Relaxed structures: amorphous La68Ti25Al7 oxide

A learned potential made each cell by melting and quenching, and DFT then relaxed it at 0 K.

A cell of the glass, with its volume free (Al3La25O60Ti9), relaxed in r2SCAN+rVV10:
97
Lattice="11.4076 0 0 0 11.4076 0 0 0 11.4076" pbc="T T T"
Ti 2.173 9.073 0.156
O 9.052 11.148 0.217
O 6.696 9.801 0.414
O 0.609 8.284 0.682
La 1.94 5.556 0.892
Al 10.379 0.548 0.976
O 2.605 1.489 1.153
O 3.901 4.533 1.252
La 7.259 0.936 1.378
O 9.539 2.066 1.387
O 5.984 2.878 1.414
O 0.029 4.297 1.406
O 8.98 8.455 1.468
O 2.924 9.475 1.712
O 5.574 7.133 2.013
La 6.454 5.038 2.094
O 10.927 10.894 2.246
La 3.885 2.742 2.829
La 1.726 0.024 2.923
La 10.961 8.363 2.916
O 1.588 6.558 2.983
La 7.047 8.768 3.03
La 10.261 3.48 3.136
O 7.412 10.969 3.137
O 8.133 2.209 3.669
La 3.217 8.104 3.699
O 3.783 0.619 3.783
O 8.252 4.811 3.927
O 0.06 1.585 4.068
O 5.61 4.072 4.106
O 1.334 9.446 4.145
La 9.367 0.331 4.42
O 5.201 9.003 4.444
O 2.494 3.437 4.575
O 9.702 9.484 4.719
Ti 7.242 3.289 4.781
La 1.219 5.388 5.099
O 10.831 6.933 5.143
O 7.646 7.742 5.17
La 5.046 11.167 5.485
O 6.114 1.977 5.684
O 2.384 7.137 5.888
O 7.572 10.89 5.947
O 10.782 3.979 6.033
Ti 8.352 9.294 6.12
La 1.033 1.817 6.204
La 8.962 5.888 6.163
La 4.229 3.327 6.268
O 8.15 3.499 6.404
La 0.465 8.907 6.37
La 5.485 7.713 6.544
O 3.246 1.214 6.705
O 9.854 1.344 6.745
O 3.815 9.432 6.839
O 4.621 5.482 6.951
O 2.039 4.22 7.313
O 9.67 9.518 7.436
O 0.812 11.1 7.385
Ti 9.904 3.117 7.492
O 7.257 8.644 7.538
La 7.203 1.537 7.819
O 7.112 5.798 7.842
O 5.469 0.019 8.214
La 2.745 6.628 8.291
La 3.073 10.876 8.378
O 0.161 2.699 8.479
O 5.615 3.308 8.451
O 9.335 7.087 8.484
O 0.991 8.072 8.5
O 9.341 4.53 8.592
Ti 5.596 5.208 8.584
Al 8.545 8.761 8.78
La 10.39 0.009 8.927
O 4.91 7.032 8.904
Ti 1.812 3.671 9.031
O 9.069 1.984 9.166
O 7.8 10.422 9.353
O 3.439 4.598 9.551
Ti 8.181 5.957 9.576
O 2.52 2.033 9.82
Ti 6.038 10.786 9.873
O 0.84 4.922 10.009
La 11.048 7.223 10.141
O 9.883 9.202 10.057
O 4.534 9.767 10.129
O 7.688 7.819 10.218
O 6.432 5.283 10.383
O 1.874 10.697 10.639
O 6.049 1.022 10.657
La 10.28 3.455 10.724
La 4.71 3.003 10.756
O 2.861 7.481 10.912
O 9.249 5.591 10.992
Al 1.804 1.015 11.088
O 0.049 1.168 11.126
La 5.358 7.739 11.062
Ti 8.478 9.39 11.401

A cell of the glass, with its volume free (Al2La26O62Ti10), relaxed in r2SCAN+rVV10:
100
Lattice="11.4202 0 0 0 11.4202 0 0 0 11.4202" pbc="T T T"
Ti 0.195 3.554 0.061
O 4.206 2.789 0.214
O 7.671 1.755 0.37
O 11.112 5.269 0.431
O 2.387 0.839 0.623
O 7.704 5.045 0.757
Ti 7.578 6.847 0.963
O 8.362 10.487 0.983
La 4.608 8.754 1.079
O 5.609 11.127 1.095
Ti 2.585 2.612 1.197
O 2.42 9.327 1.182
La 9.817 1.003 1.28
La 9.957 8.924 1.31
O 2.476 4.571 1.364
La 1.533 6.918 1.465
O 0.406 2.727 1.652
La 5.881 2.094 1.85
O 9.072 6.843 2.296
O 6.707 8.017 2.317
O 5.317 4.51 2.36
La 9.473 4.607 2.593
O 3.577 7.016 2.62
La 2.284 11.082 2.734
O 3.158 2.318 2.896
O 0.432 8.559 2.906
O 7.58 3.263 3.014
La 6.846 10.412 3.001
O 11.308 0.09 3.203
O 4.202 9.837 3.337
O 8.69 0.483 3.41
La 3.367 4.843 3.56
O 9.134 9.362 3.652
O 5.957 0.966 3.917
Ti 6.4 4.644 3.897
O 1.088 6.191 4.19
Ti 10.036 10.88 4.331
O 8.098 5.288 4.439
O 9.938 3.392 4.619
O 5.54 6.171 4.562
La 7.897 7.56 4.561
Ti 0.307 8.001 4.581
La 4.213 8.127 4.764
La 7.985 2.015 5.001
O 2.252 0.446 5.117
La 0.339 2.172 5.127
O 5.608 3.494 5.075
O 6.256 9.224 5.308
O 11.217 9.642 5.47
La 4.428 1.14 5.625
O 10.334 7.233 5.641
O 9.995 0.701 5.687
O 1.843 8.063 5.741
O 3.1 5.362 6.053
Ti 1.474 6.055 6.115
O 0.464 4.564 6.333
O 8.572 9.586 6.487
O 6.718 0.411 6.658
La 9.334 4.994 6.692
Al 6.886 10.068 6.726
La 1.674 10.396 6.917
O 7.282 6.099 7.001
Ti 10.083 8.812 7.005
O 4.134 10.396 7.013
La 5.414 4.636 7.307
O 0.44 1.99 7.367
O 7.551 3.039 7.364
O 3.784 2.545 7.484
Al 7.155 1.443 8.018
La 1.851 3.687 8.131
O 1.369 6.331 8.147
O 9.466 7.49 8.109
O 11.063 9.812 8.184
O 4.704 7.444 8.292
O 6.452 9.505 8.359
Ti 4.46 9.374 8.486
O 2.607 8.797 8.641
O 1.833 0.205 8.96
O 8.486 0.844 8.986
La 10.771 0.783 9.017
O 9.649 4.734 8.973
O 3.612 5.105 9.044
Ti 3.007 6.878 9.011
La 7.156 7.191 9.021
O 5.979 1.525 9.314
O 6.308 4.935 9.521
La 3.727 1.264 9.807
La 10.745 6.61 9.815
La 8.022 3.456 10.139
O 4.421 10.256 10.084
O 1.64 3.125 10.456
La 1.529 9.949 10.608
La 7.003 11.096 10.645
O 10.242 2.561 10.836
O 3.042 7.031 10.828
O 8.68 7.561 11.053
O 10.927 11.033 11.222
La 4.66 5.151 11.292
O 6.01 7.17 11.294
O 0.223 8.086 11.289

A cell of the glass, with its volume free (Al3La25O60Ti9), relaxed in r2SCAN+rVV10:
97
Lattice="11.3329 0 0 0 11.3329 0 0 0 11.3329" pbc="T T T"
O 1.376 4.484 0.216
O 3.135 8.864 0.407
Al 11.162 0.637 0.525
O 3.556 1.223 0.501
O 1.235 10.871 0.505
La 10.439 3.94 0.723
O 4.046 4.515 0.824
O 9.188 6.212 1.102
O 9.69 11.194 1.079
O 6.049 6.597 1.337
Ti 4.032 2.788 1.369
O 0.285 1.983 1.566
La 2.004 6.388 1.575
La 7.563 8.297 1.644
La 7.647 0.912 1.867
O 5.663 10.37 1.874
O 5.684 2.565 2.08
La 7.057 4.661 2.141
La 3.124 10.51 2.131
O 8.926 3.096 2.571
O 0.055 5.403 2.579
Al 9.906 6.332 2.74
Al 1.346 1.963 2.935
O 2.925 2.773 2.894
O 1.593 8.722 2.938
O 9.846 8.054 3.044
O 7.975 10.042 3.314
La 10.773 10.12 3.421
O 1.517 0.315 3.478
O 2.673 6.357 3.747
O 6.097 8.322 3.664
O 8.586 5.816 3.836
Ti 6.014 10.222 3.752
O 9.697 0.84 3.873
O 6.691 0.771 4
Ti 9.914 2.576 4.029
O 0.413 2.779 4.194
O 6.008 4.525 4.22
O 4.335 10.905 4.318
Ti 1.813 8.06 4.64
La 5.105 2.393 4.671
La 4.85 6.593 4.71
La 1.734 4.581 5.013
La 8.303 8.053 4.993
O 0.52 6.827 5.369
O 3.368 8.256 5.509
O 1.048 9.558 5.524
O 9.115 2.75 5.634
O 9.703 9.825 5.644
La 2.313 0.34 5.793
La 8.27 0.323 5.763
O 3.038 2.667 5.881
O 6.606 9.721 5.863
La 7.683 4.689 6.09
O 6.553 6.773 6.308
O 5.874 0.938 6.545
O 3.313 5.659 6.483
O 5.863 3.469 6.8
O 0.113 4.523 6.834
O 9.245 6.57 6.818
Ti 11.005 6.27 6.892
Ti 5.36 10.62 6.918
O 3.613 10.361 7.255
O 0.736 0.661 7.563
La 11.098 9.781 7.602
La 3.851 3.88 7.872
La 2.952 7.819 7.873
O 8.873 0.818 8.043
La 10.551 2.561 8.137
O 0.421 7.358 8.172
La 7.03 8.067 8.214
O 8.337 3.688 8.351
O 9.078 8.951 8.521
O 6.261 10.499 8.512
La 6.492 1.84 8.702
O 4.185 1.632 8.917
O 1.632 3.25 9.018
O 4.868 8.019 9.193
O 1.985 9.671 9.266
O 2.861 5.798 9.396
La 2.187 0.955 9.64
O 5.86 4.255 9.624
O 10.751 4.948 9.748
Ti 7.657 4.557 9.784
Ti 1.305 4.846 9.824
O 7.674 6.375 9.764
La 8.84 10.831 10.031
La 10.018 7.281 10.171
O 10.888 1.421 10.303
O 10.879 9.497 10.315
La 4.942 6.211 10.723
La 5.272 10.228 10.674
O 6.912 0.647 10.861
O 7.276 9.098 10.857
Ti 1.352 9.185 10.877
O 0.825 7.39 11.182
O 8.131 3.717 11.303

A cell of the glass, with its volume free (Al2La26O62Ti10), relaxed in r2SCAN+rVV10:
100
Lattice="11.4195 0 0 0 11.4195 0 0 0 11.4195" pbc="T T T"
O 2.835 0.995 0.139
La 0.513 1.733 0.136
La 4.468 6.723 0.146
La 9.827 6.18 0.322
O 3.517 8.852 0.327
O 10.27 3.758 0.434
O 9.886 0.37 0.484
O 0.605 10.285 0.522
O 2.007 3.826 0.74
O 2.158 6.378 0.715
La 3.98 2.712 0.835
La 7.21 3.593 0.824
O 6.404 8.207 0.975
O 9.922 8.518 1.059
O 5.31 4.927 1.539
Ti 7.99 8.917 1.535
La 1.574 8.502 1.566
La 5.086 10.364 1.736
O 8.264 5.256 2.02
O 11.067 5.977 2.332
O 0.182 1.82 2.542
O 7.514 10.372 2.487
O 4.959 1.235 2.571
O 8.238 2.193 2.716
La 1.908 5.122 2.75
La 9.967 3.759 2.791
La 9.756 0.233 3.027
O 3.476 9.094 3.008
O 8.176 7.889 3.08
O 2.936 2.942 3.367
La 6.456 6.135 3.369
Al 3.771 1.455 3.833
O 1.57 7.489 3.789
O 10.492 9.51 3.848
O 3.814 5.974 4.023
La 10.314 7.195 4.123
O 2.385 0.426 4.199
Ti 1.116 1.899 4.185
O 0.401 3.896 4.208
Ti 3.412 7.83 4.305
La 6.803 1.716 4.596
O 5.467 7.949 4.672
O 6.442 4.276 4.949
La 7.492 9.467 4.874
O 8.502 0.195 5.04
O 11.232 0.947 4.97
O 5.785 10.884 4.957
La 0.781 9.924 5.327
O 4.514 1.819 5.386
O 8.081 6.353 5.393
O 9.458 3.967 5.506
La 3.985 4.09 5.605
O 1.73 2.843 5.916
O 3.026 8.553 5.953
Ti 11.331 3.75 6.077
Ti 7.855 4.756 6.201
O 11.327 7.772 6.246
La 4.062 10.848 6.464
O 7.445 2.384 6.909
La 5.38 7.517 6.981
O 0.278 5.096 7.141
La 9.308 0.898 7.156
O 3.692 5.917 7.234
O 7.534 8.692 7.228
O 10.582 10.253 7.15
O 1.714 11.098 7.169
O 10.991 2.521 7.414
O 6.33 5.091 7.639
La 9.606 8.008 7.834
O 4.068 3.407 7.895
O 8.804 5.491 7.877
La 1.66 6.864 7.867
La 2.012 2.012 8.099
O 4.748 9.338 8.25
O 4.095 0.73 8.418
Ti 0.492 10.376 8.499
La 6 1.977 8.724
Ti 4.52 4.903 8.831
O 7.675 0.012 8.9
O 1.55 8.959 8.889
La 10.324 3.951 9.231
Ti 7.447 5.825 9.161
O 0.884 0.378 9.535
O 5.654 6.642 9.471
O 9.578 1.703 9.609
O 10.425 9.558 9.621
La 6.693 9.334 9.667
O 1.137 3.433 9.794
O 3.034 5.542 9.784
O 8.316 7.321 9.801
O 0.182 5.932 10.135
La 3.24 10.541 10.086
O 5.261 3.862 10.215
O 8.11 4.704 10.383
Ti 8.442 0.617 10.521
Al 1.615 4.997 10.802
O 5.368 10.745 10.949
O 7.076 1.674 10.974
O 8.269 10.088 11.279
Ti 10.325 9.978 11.373

A cell of the glass, with its volume free (Al3La25O60Ti9), relaxed in r2SCAN+rVV10:
97
Lattice="11.4064 0 0 0 11.4064 0 0 0 11.4064" pbc="T T T"
O 8.887 0.348 0.1
La 9.131 2.841 0.108
O 2.624 11.02 0.145
O 0.175 1.329 0.188
La 6.002 6.194 0.219
Al 0.03 8.378 0.43
O 4.56 8.137 0.496
Al 10.535 11.338 0.535
O 3.879 5.289 0.64
O 3.589 2.6 0.657
O 6.648 3.595 0.681
La 7.718 9.71 0.691
O 9.301 5.262 0.856
Al 8.858 6.935 0.979
O 1.523 8.273 1.384
O 1.501 4.377 1.638
O 10.162 7.919 1.602
O 5.649 10.478 1.691
O 7.396 7.438 1.824
Ti 3.345 4.029 1.872
La 1.806 0.66 1.989
O 10.891 10.93 2.192
O 9.402 2.859 2.512
La 3.904 8.92 2.648
La 10.942 4.994 2.704
O 5.284 1.571 2.949
La 7.187 3.592 3.018
O 7.986 10.489 2.982
O 4.678 4.308 3.115
Ti 6.342 11.339 3.212
O 2.752 2.595 3.264
La 11.38 8.787 3.55
O 2.135 10.231 3.491
O 5.012 7.354 3.797
La 9.746 0.796 3.917
O 0.683 1.368 4.006
O 7.783 5.481 4.079
O 0.466 6.557 4.102
La 7.275 8.172 4.135
Ti 4.395 2.473 4.266
O 7.397 1.295 4.357
O 5.607 10.186 4.362
Ti 1.478 2.839 4.807
O 0.107 3.972 4.768
O 9.433 8.059 5.019
O 5.904 3.257 5.113
O 10.941 10.488 5.157
La 5.124 5.623 5.283
O 3.97 1.176 5.53
O 3.015 3.909 5.492
La 1.787 11.19 5.589
Ti 7.395 2.264 6.036
La 8.973 5.917 6.049
O 9.177 1.844 6.164
La 1.215 5.722 6.161
O 6.758 7.053 6.287
O 3.35 9.444 6.336
O 1.346 2.047 6.471
La 5.333 10.726 6.663
O 7.682 3.964 6.934
O 3.33 6.761 7.042
O 0.727 7.767 6.995
La 10.143 9.44 7.033
O 6.449 1.427 7.305
O 7.609 9.982 7.327
O 10.763 4.94 7.426
O 5.086 4.562 7.57
Ti 2.26 8.65 7.554
O 1.105 10.166 7.577
La 3.61 2.367 7.716
La 10.739 2.532 7.807
O 9.207 7.415 7.925
O 3.998 0.157 8.436
Ti 4.006 5.749 8.4
La 7.07 7.889 8.531
O 10.232 0.295 8.592
Ti 6.854 3.875 8.625
La 7.943 0.293 9.043
O 1.679 2.008 9.056
O 2.546 5.01 9.18
O 8.073 2.676 9.35
O 2.721 8.837 9.328
O 7.383 5.367 9.412
O 5.233 3.228 9.633
La 10.018 5.958 9.553
O 4.924 6.79 9.552
La 1.201 11.181 9.638
O 6.748 9.79 9.984
O 10.725 3.712 10.052
La 4.527 10.369 10.578
La 1.476 3.445 10.719
O 0.251 7.074 10.679
O 8.341 7.534 10.807
O 5.99 0.928 10.953
La 2.632 7.105 11.024
O 11.014 9.89 11.045
Ti 5.362 2.516 11.29

A cell of the glass, with its volume free (Al3La25O60Ti9), relaxed in r2SCAN+rVV10:
97
Lattice="11.2365 0 0 0 11.2365 0 0 0 11.2365" pbc="T T T"
Ti 3.42 3.674 0.128
O 9.159 8.131 0.076
O 10.773 10.641 0.114
La 5.04 0.95 0.219
O 4.437 8.238 0.564
Ti 9.4 0.601 0.688
O 3.314 5.502 0.706
Ti 2.738 8.94 0.75
O 7.633 1.685 0.79
O 6.877 6.783 0.816
O 1.734 3.256 0.884
O 8.555 4.815 0.864
La 7.02 9.191 1.177
O 4.483 2.983 1.531
O 0.35 6.125 1.586
La 10.588 3.728 1.671
O 1.554 10.181 1.658
La 10.774 8.807 1.82
O 8.831 10.54 1.906
O 10.549 1.365 2.045
La 4.745 6.47 2.192
O 5.706 11.066 2.177
O 3.095 0.762 2.383
O 2.574 7.802 2.48
La 6.822 2.582 2.871
Ti 1.508 6.09 3.014
La 8.013 5.996 3.168
O 6.405 8.075 3.182
Ti 1.599 11.007 3.326
La 2.902 2.962 3.392
O 5.994 4.708 3.425
Ti 4.507 0.047 3.495
O 8.926 3.794 3.516
O 0.925 4.339 3.527
O 9.525 7.684 3.475
O 3.24 5.568 3.803
O 0.162 9.973 3.912
O 4.875 1.649 4.208
O 1.193 1.296 4.289
La 9.956 0.835 4.378
O 2.898 10.412 4.448
O 0.908 6.918 4.509
O 7.761 1.537 4.745
Al 6.367 8.802 4.76
O 5.408 10.258 4.795
La 3.104 8.098 4.976
La 10.368 8.082 5.483
O 7.521 5.849 5.551
O 7.898 9.177 5.577
La 4.947 5.087 5.67
O 5.327 7.66 5.656
La 8.394 3.691 5.946
La 1.075 4.633 6.015
O 3.03 3.433 6.055
O 10.484 2.357 6.193
La 6.047 0.825 6.283
O 10.352 10.483 6.369
La 1.679 0.201 6.595
O 6.084 3.142 6.619
O 2.635 6.384 6.58
O 10.085 5.764 6.685
Al 8.699 10.086 6.884
O 2.222 9.117 7.035
La 7.149 7.227 7.36
O 8.146 0.408 7.469
O 3.766 0.59 7.46
O 5.404 5.708 7.85
Al 2.163 7.5 7.836
O 6.282 9.85 7.913
O 9.022 8.721 7.956
La 4.183 3.003 8.289
O 8.918 3.771 8.348
La 10.163 1.629 8.435
O 0.408 4.153 8.371
Ti 10.194 5.144 8.424
O 0.569 7.206 8.493
O 0.766 0.226 8.821
La 4.089 9.864 8.837
O 3.327 7.654 9.134
O 6.207 1.365 9.22
Ti 7.135 11.03 9.174
O 7.549 6.141 9.527
La 10.718 9.219 9.472
O 3.057 4.588 9.616
La 5.007 6.18 10.018
O 8.756 11.174 9.998
O 10.154 5.736 10.194
O 3.311 2.02 10.322
La 7.648 3.344 10.343
O 5.42 3.853 10.452
La 1.313 5.948 10.505
O 6.09 10.239 10.502
O 10.141 2.203 10.813
O 3.197 10.496 10.92
Ti 8.474 6.423 11.044
O 1.289 8.262 11.117
La 1.364 0.9 11.225
